Relaxed structures: Y2ZnO4

In Y2ZnO4, one Zn atom in 4 was replaced by Ga, Cd or Hg. All runs used one cell of 28 atoms, in which the atoms and the lattice relaxed.

Y2ZnO4 (C2/m), relaxed in r2SCAN+D3(BJ):
{"group": "C2/m", "cell": {"a": 13.318, "b": 3.527, "c": 9.71, "beta": 121.25}, "sites": [["O", "4i", 0.0447, 0.5, 0.2782], ["O", "4i", 0.081, 0, 0.6542], ["O", "4i", 0.2012, 0.5, 0.0668], ["O", "4i", 0.2456, 0.5, 0.6326], ["Y", "4i", 0.1133, 0, 0.4517], ["Y", "4i", 0.1571, 0.5, 0.8127], ["Zn", "4i", 0.15, 0.5, 0.2091]]}

Ga substituting for Zn in Y2ZnO4 (C2/m), 1 in 4, spin-polarized, relaxed in HSE06:
28
Lattice="6.625 -1.8231 0.0661 0.0198 -7.2169 0.0479 -1.717 1.8656 -8.3075" pbc="T T T"
O 0.664 0.033 -7.754
O 0.699 -3.572 -7.709
Zn -0.946 -3.122 -6.917
Y 1.827 -5.388 -6.654
Y 1.923 -1.776 -6.708
Zn -0.76 -0.091 -6.594
O 4.124 -5.414 -5.854
O 4.119 -1.769 -5.907
O 2.097 -3.565 -5.39
O -0.192 -1.737 -5.379
O 2.136 0.012 -5.428
O -0.099 -5.498 -5.031
Y 4.237 -7.182 -4.541
Y 4.129 -3.591 -4.54
Y 0.701 -3.686 -3.706
Y 0.713 0.028 -3.732
O 5.064 -2.121 -2.962
O 5.082 -5.176 -2.945
O 2.841 -7.239 -2.819
O 2.724 -3.633 -2.788
O 0.739 -1.803 -2.274
O 0.772 -5.448 -2.243
Ga 5.57 -3.626 -1.897
Y 3.03 -5.453 -1.516
Y 3.043 -1.793 -1.547
Zn 6.079 -6.965 -0.87
O 4.28 -7.244 -0.476
O 4.392 -3.622 -0.531

Ga substituting for Zn in Y2ZnO4 (C2/m), 1 in 4, spin-polarized, relaxed in PBEsol:
28
Lattice="6.5911 -1.8081 0.0507 0.0178 -7.164 0.0414 -1.6909 1.8443 -8.2727" pbc="T T T"
O 0.693 -3.548 -7.685
O 0.676 0.017 -7.721
Zn -0.959 -3.096 -6.941
Y 1.924 -1.768 -6.685
Y 1.831 -5.357 -6.634
Zn -0.737 -0.1 -6.555
O 4.117 -5.382 -5.864
O 4.112 -1.76 -5.898
O 2.106 -3.548 -5.387
O 2.152 0.009 -5.406
O -0.15 -1.734 -5.305
O -0.079 -5.463 -5.028
Y 4.238 -7.135 -4.518
Y 4.128 -3.571 -4.533
Y 0.699 -3.649 -3.721
Y 0.718 0.018 -3.726
O 5.047 -5.162 -2.958
O 5.038 -2.084 -2.963
O 2.825 -7.189 -2.817
O 2.716 -3.605 -2.801
O 0.752 -1.8 -2.264
O 0.772 -5.403 -2.237
Ga 5.549 -3.607 -1.893
Y 3.007 -5.409 -1.523
Y 3.027 -1.787 -1.547
Zn 6.043 -6.894 -0.896
O 4.257 -7.185 -0.483
O 4.351 -3.599 -0.537

Ga substituting for Zn in Y2ZnO4 (C2/m), 1 in 4, spin-polarized, relaxed in r2SCAN:
28
Lattice="6.6261 -1.8198 0.0596 0.0169 -7.2146 0.0404 -1.7108 1.8557 -8.3138" pbc="T T T"
O 0.662 0.018 -7.759
O 0.689 -3.576 -7.717
Zn -0.97 -3.125 -6.972
Y 1.826 -5.394 -6.662
Y 1.926 -1.783 -6.716
Zn -0.77 -0.127 -6.624
O 4.139 -5.421 -5.879
O 4.132 -1.777 -5.923
O 2.109 -3.572 -5.405
O -0.175 -1.743 -5.365
O 2.152 0.005 -5.433
O -0.087 -5.491 -5.04
Y 4.256 -7.189 -4.546
Y 4.142 -3.6 -4.549
Y 0.696 -3.677 -3.726
Y 0.714 0.026 -3.742
O 5.078 -5.175 -2.951
O 5.063 -2.11 -2.97
O 2.84 -7.234 -2.83
O 2.723 -3.63 -2.8
O 0.741 -1.802 -2.273
O 0.765 -5.445 -2.241
Ga 5.575 -3.621 -1.899
Y 3.042 -1.793 -1.553
Y 3.026 -5.448 -1.524
Zn 6.08 -6.959 -0.877
O 4.285 -7.239 -0.481
O 4.392 -3.618 -0.535

Ga substituting for Zn in Y2ZnO4 (C2/m), 1 in 4, spin-polarized, relaxed in r2SCAN+D3(BJ):
28
Lattice="6.6135 -1.8094 0.0469 0.0168 -7.1729 0.0399 -1.692 1.8445 -8.2865" pbc="T T T"
O 0.696 -3.558 -7.699
O 0.674 0.015 -7.738
Zn -0.957 -3.101 -6.953
Y 1.842 -5.365 -6.653
Y 1.934 -1.772 -6.702
Zn -0.746 -0.095 -6.584
O 4.141 -5.392 -5.877
O 4.133 -1.766 -5.919
O 2.115 -3.554 -5.396
O 2.159 0.005 -5.416
O -0.161 -1.739 -5.337
O -0.083 -5.471 -5.045
Y 4.255 -7.148 -4.531
Y 4.144 -3.579 -4.547
Y 0.699 -3.653 -3.726
Y 0.719 0.019 -3.731
O 5.072 -5.157 -2.954
O 5.059 -2.092 -2.97
O 2.835 -7.197 -2.825
O 2.724 -3.61 -2.804
O 0.745 -1.798 -2.26
O 0.765 -5.412 -2.239
Ga 5.57 -3.603 -1.899
Y 3.04 -1.786 -1.55
Y 3.02 -5.418 -1.525
Zn 6.074 -6.903 -0.885
O 4.283 -7.197 -0.491
O 4.386 -3.601 -0.541

Cd substituting for Zn in Y2ZnO4 (C2/m), 1 in 4, relaxed in HSE06:
28
Lattice="6.7229 -1.7706 -0.0543 0.0009 -7.0789 -0.0019 -1.6027 1.7677 -8.3421" pbc="T T T"
O 0.73 -3.578 -7.787
O 0.712 0.039 -7.822
Y 2.06 -5.309 -6.841
Y 1.969 -1.774 -6.754
Zn -0.666 -3.598 -6.583
Zn -0.651 0.046 -6.557
O 4.294 -5.307 -6.06
O 4.283 -1.775 -6.056
O 2.265 -3.559 -5.487
O 2.239 0.016 -5.495
O -0.076 -5.316 -5.306
O -0.054 -1.762 -5.286
Y 4.308 -7.077 -4.629
Y 4.344 -3.546 -4.621
Y 0.836 -3.56 -3.801
Y 0.814 0.018 -3.793
O 5.239 -5.373 -3.165
O 5.2 -1.706 -3.14
O 2.874 -7.052 -2.925
O 2.918 -3.565 -2.919
O 0.961 -1.778 -2.428
O 0.829 -5.304 -2.345
Zn 5.719 -7.056 -1.915
Y 3.012 -5.315 -1.567
Cd 5.885 -3.576 -1.58
Y 3.09 -1.762 -1.597
O 4.363 -7.069 -0.612
O 4.199 -3.545 -0.507

Cd substituting for Zn in Y2ZnO4 (C2/m), 1 in 4, relaxed in PBEsol:
28
Lattice="6.6728 -1.766 -0.0586 0.0009 -7.0606 -0.001 -1.5848 1.7641 -8.2978" pbc="T T T"
O 0.727 -3.567 -7.754
O 0.71 0.037 -7.789
Y 2.041 -5.293 -6.798
Y 1.95 -1.77 -6.71
Zn -0.673 -3.589 -6.576
Zn -0.665 0.053 -6.56
O 4.26 -5.292 -6.038
O 4.247 -1.771 -6.037
O 2.258 -3.55 -5.457
O 2.231 0.018 -5.467
O -0.06 -5.301 -5.272
O -0.039 -1.76 -5.243
Y 4.288 -7.058 -4.601
Y 4.327 -3.536 -4.588
Y 0.821 -3.55 -3.789
Y 0.798 0.017 -3.783
O 5.182 -5.355 -3.153
O 5.148 -1.706 -3.133
O 2.85 -7.036 -2.914
O 2.893 -3.554 -2.907
O 0.964 -1.772 -2.409
O 0.828 -5.29 -2.329
Zn 5.692 -7.035 -1.885
Y 3.005 -5.302 -1.571
Y 3.086 -1.758 -1.6
Cd 5.868 -3.568 -1.537
O 4.336 -7.05 -0.605
O 4.171 -3.537 -0.499

Cd substituting for Zn in Y2ZnO4 (C2/m), 1 in 4, relaxed in r2SCAN:
28
Lattice="6.7182 -1.7738 -0.0607 0.0004 -7.0936 -0.0024 -1.5938 1.7707 -8.3389" pbc="T T T"
O 0.725 -3.587 -7.792
O 0.706 0.039 -7.827
Y 2.059 -5.32 -6.837
Y 1.962 -1.778 -6.747
Zn -0.684 -3.619 -6.623
Zn -0.668 0.054 -6.592
O 4.3 -5.318 -6.07
O 4.286 -1.779 -6.068
O 2.274 -3.568 -5.489
O 2.248 0.017 -5.497
O -0.068 -5.328 -5.311
O -0.043 -1.763 -5.275
Y 4.317 -7.092 -4.626
Y 4.359 -3.553 -4.615
Y 0.827 -3.565 -3.81
Y 0.805 0.016 -3.8
O 5.227 -5.382 -3.159
O 5.192 -1.711 -3.138
O 2.87 -7.068 -2.93
O 2.915 -3.572 -2.924
O 0.965 -1.782 -2.423
O 0.827 -5.314 -2.342
Zn 5.734 -7.067 -1.893
Y 3.023 -5.325 -1.579
Y 3.103 -1.767 -1.608
Cd 5.913 -3.585 -1.535
O 4.372 -7.083 -0.612
O 4.201 -3.553 -0.503

Cd substituting for Zn in Y2ZnO4 (C2/m), 1 in 4, relaxed in r2SCAN+D3(BJ):
28
Lattice="6.6948 -1.7668 -0.0756 0.0003 -7.066 -0.0023 -1.5693 1.7639 -8.3053" pbc="T T T"
O 0.732 -3.571 -7.775
O 0.711 0.036 -7.811
Y 2.059 -5.298 -6.817
Y 1.964 -1.772 -6.728
Zn -0.679 -3.602 -6.613
Zn -0.659 0.049 -6.575
O 4.291 -5.297 -6.064
O 4.276 -1.773 -6.064
O 2.274 -3.554 -5.472
O 2.247 0.018 -5.481
O -0.061 -5.308 -5.295
O -0.036 -1.755 -5.261
Y 4.314 -7.064 -4.62
Y 4.356 -3.539 -4.604
Y 0.828 -3.552 -3.799
Y 0.807 0.017 -3.789
O 5.216 -5.359 -3.156
O 5.183 -1.706 -3.137
O 2.871 -7.041 -2.928
O 2.913 -3.557 -2.921
O 0.972 -1.775 -2.414
O 0.836 -5.293 -2.33
Zn 5.728 -7.04 -1.889
Y 3.027 -5.304 -1.582
Y 3.106 -1.76 -1.61
Cd 5.919 -3.571 -1.513
O 4.368 -7.056 -0.612
O 4.199 -3.539 -0.505

Hg substituting for Zn in Y2ZnO4 (C2/m), 1 in 4, relaxed in HSE06:
28
Lattice="6.6954 -1.7759 -0.034 -0.003 -7.1146 -0.0096 -1.623 1.7668 -8.3392" pbc="T T T"
O 0.715 -3.584 -7.799
O 0.707 0.008 -7.823
Y 2.028 -5.337 -6.836
Y 1.93 -1.794 -6.706
Zn -0.707 -3.67 -6.638
Zn -0.673 0.043 -6.574
O 4.248 -5.325 -6.077
O 4.237 -1.803 -6.056
O 2.229 -3.591 -5.463
O 2.199 0.018 -5.485
O -0.096 -5.351 -5.355
O -0.055 -1.761 -5.239
Y 4.257 -7.118 -4.634
Y 4.325 -3.574 -4.587
Y 0.787 -3.577 -3.8
Y 0.759 0.022 -3.79
O 5.157 -5.455 -3.228
O 5.136 -1.652 -3.179
O 2.807 -7.106 -2.917
O 2.886 -3.563 -2.894
O 0.813 -5.323 -2.368
O 0.932 -1.794 -2.368
Zn 5.668 -7.074 -1.948
Y 3.003 -5.349 -1.598
Y 3.122 -1.762 -1.601
Hg 5.999 -3.589 -1.3
O 4.336 -7.099 -0.62
O 4.225 -3.573 -0.474

Hg substituting for Zn in Y2ZnO4 (C2/m), 1 in 4, relaxed in PBEsol:
28
Lattice="6.6498 -1.7726 -0.04 -0.0006 -7.0926 -0.0026 -1.6025 1.77 -8.2952" pbc="T T T"
O 0.717 -3.568 -7.759
O 0.706 0.018 -7.79
Y 2.014 -5.313 -6.788
Y 1.911 -1.785 -6.663
Zn -0.703 -3.629 -6.612
Zn -0.699 0.073 -6.605
O 4.222 -5.305 -6.046
O 4.209 -1.793 -6.036
O 2.193 0.023 -5.46
O 2.231 -3.574 -5.432
O -0.076 -5.327 -5.303
O -0.039 -1.774 -5.198
Y 4.246 -7.09 -4.603
Y 4.313 -3.557 -4.556
Y 0.782 -3.568 -3.782
Y 0.748 0.021 -3.782
O 5.114 -5.427 -3.198
O 5.094 -1.663 -3.171
O 2.795 -7.085 -2.905
O 2.868 -3.555 -2.881
O 0.945 -1.785 -2.354
O 0.818 -5.311 -2.342
Zn 5.653 -7.048 -1.906
Y 3.001 -5.334 -1.594
Y 3.118 -1.758 -1.603
Hg 5.967 -3.578 -1.291
O 4.315 -7.078 -0.606
O 4.19 -3.563 -0.464

Hg substituting for Zn in Y2ZnO4 (C2/m), 1 in 4, relaxed in r2SCAN:
28
Lattice="6.6938 -1.7802 -0.0399 -0.002 -7.1281 -0.0064 -1.6144 1.7741 -8.3381" pbc="T T T"
O 0.712 -3.592 -7.801
O 0.703 0.015 -7.828
Y 2.03 -5.343 -6.83
Zn -0.719 -3.676 -6.669
Y 1.919 -1.795 -6.699
Zn -0.701 0.073 -6.632
O 4.257 -5.335 -6.083
O 4.244 -1.803 -6.069
O 2.243 -3.596 -5.464
O 2.207 0.021 -5.488
O -0.088 -5.356 -5.352
O -0.042 -1.775 -5.223
Y 4.27 -7.129 -4.629
Y 4.343 -3.577 -4.586
Y 0.784 -3.583 -3.805
Y 0.753 0.019 -3.798
O 5.152 -5.462 -3.213
O 5.134 -1.662 -3.18
O 2.81 -7.121 -2.92
O 2.889 -3.571 -2.898
O 0.815 -5.334 -2.359
O 0.943 -1.798 -2.362
Zn 5.69 -7.082 -1.919
Y 3.017 -5.359 -1.605
Y 3.136 -1.768 -1.61
Hg 6.012 -3.597 -1.28
O 4.349 -7.113 -0.616
O 4.222 -3.581 -0.465

Hg substituting for Zn in Y2ZnO4 (C2/m), 1 in 4, relaxed in r2SCAN+D3(BJ):
28
Lattice="6.6741 -1.7723 -0.0544 -0.0019 -7.0965 -0.0062 -1.5913 1.7664 -8.3059" pbc="T T T"
O 0.719 -3.574 -7.783
O 0.71 0.014 -7.81
Y 2.032 -5.319 -6.811
Zn -0.713 -3.652 -6.657
Y 1.924 -1.787 -6.683
Zn -0.689 0.066 -6.61
O 4.252 -5.31 -6.077
O 4.237 -1.795 -6.064
O 2.209 0.022 -5.473
O 2.244 -3.58 -5.449
O -0.08 -5.334 -5.333
O -0.037 -1.764 -5.214
Y 4.269 -7.097 -4.624
Y 4.339 -3.56 -4.577
Y 0.788 -3.568 -3.794
Y 0.759 0.019 -3.786
O 5.147 -5.433 -3.21
O 5.129 -1.66 -3.177
O 2.814 -7.09 -2.918
O 2.888 -3.555 -2.896
O 0.95 -1.789 -2.353
O 0.823 -5.311 -2.345
Zn 5.686 -7.051 -1.914
Y 3.019 -5.335 -1.605
Y 3.137 -1.761 -1.61
Hg 6.01 -3.581 -1.276
O 4.347 -7.081 -0.616
O 4.219 -3.566 -0.469
